Relaxed structures from a DFT study of NH2 adsorbed on amorphous SiO2 with 4.1 OH per nm²

They can include metastable forms and reference structures, such as a clean host or a free molecule. Learned potentials proposed many of the starting structures, and made any amorphous part.

A slab (H14NO60Si29, net moment 1 μB), relaxed in r2SCAN+rVV10 with the first 34 atoms held:
104
Lattice="12.0481 0 0 -0.1842 12.0409 0 0 0 28" pbc="T T F"
H 6.495 8.504 5
H 1.397 2.37 5.221
H 5.891 4.253 5.189
H 11.44 11.547 5.236
O 0.269 11.591 5.618
O 0.771 2.226 5.933
O 8.161 3.645 6.092
H 10.633 4.226 6.212
Si 6.606 3.958 6.436
Si 6.571 8.685 6.449
Si 0.771 0.764 6.654
O 7.192 10.182 6.744
H 2.94 4.14 6.884
Si 9.444 3.98 7.027
O 5.941 2.668 7.147
O 7.549 7.546 7.092
O 5.076 8.57 7.086
O 2.237 0.405 7.21
O 6.488 5.182 7.481
O 9.145 0.083 7.704
O 11.695 0.874 7.784
O 9.067 5.368 7.81
O 3.884 10.753 7.875
O 9.703 2.679 7.951
Si 7.654 6.183 7.968
Si 7.948 10.878 8
Si 3.326 0.06 8.346
Si 10.2 1.178 8.301
Si 4.285 9.267 8.312
O 8.806 9.659 8.647
O 2.967 8.441 8.835
O 6.863 11.426 9.101
O 5.329 9.28 9.562
O 2.308 11.819 9.685
Si 3.02 4.295 8.33
O 3.019 5.891 8.458
O 4.471 1.164 8.661
Si 5.37 2.513 8.67
O 4.388 3.746 8.989
O 1.813 3.592 9.158
O 7.318 6.419 9.534
Si 2.855 7.019 9.571
O 6.534 2.618 9.809
O 10.355 1.096 9.902
Si 9.196 9.466 10.213
O 1.413 6.779 10.274
O 10.684 9.988 10.484
O 11.732 3.277 10.552
O 4.138 7.029 10.577
Si 1.299 3.312 10.67
O 9 7.954 10.711
Si 7.109 11.489 10.705
O 9.047 3.176 10.787
Si 10.457 2.361 10.917
Si 4.963 8.401 10.912
O 7.976 0.857 11.031
Si 7.612 2.428 11.012
Si 7.655 7.076 10.967
Si 2.008 0.28 11.14
O 8.179 10.356 11.104
O 1.947 1.917 11.23
O 0.328 11.788 11.363
O 6.409 7.997 11.491
O 1.692 4.571 11.651
Si 1.171 6.124 11.744
O 5.867 11.329 11.728
O 3.968 9.26 11.847
Si 11.434 10.562 11.793
O 7.936 6.037 12.162
O 11.706 6.163 12.327
O 0.255 9.315 12.333
O 2.756 11.622 12.272
O 10.742 1.816 12.406
O 7.128 2.743 12.522
O 1.967 7.166 12.718
O 10.365 11.199 12.861
Si 3.366 10.273 12.957
Si 10.299 0.672 13.45
Si 1.17 8.449 13.363
H 7.986 10.34 13.422
Si 5.953 11.273 13.381
Si 8.25 6.435 13.724
O 9.692 7.206 13.731
O 8.753 0.925 13.805
Si 11.182 6.603 13.833
O 7.127 10.245 13.85
Si 7.39 1.845 13.879
O 2.28 9.495 13.883
O 4.567 10.682 13.938
O 6.235 0.72 13.964
H 1.906 3.408 14.17
H 7.001 8.274 14.155
O 7.098 7.338 14.379
O 0.13 7.776 14.406
H 0.628 2.433 14.546
N 0.928 3.411 14.466
O 8.415 5.077 14.604
O 11.271 0.897 14.736
H 11.846 4.621 14.722
O 11.124 5.315 14.801
H 9.346 4.93 14.87
H 7.609 3.689 15.069
O 7.33 2.756 15.183
H 11.144 0.353 15.515
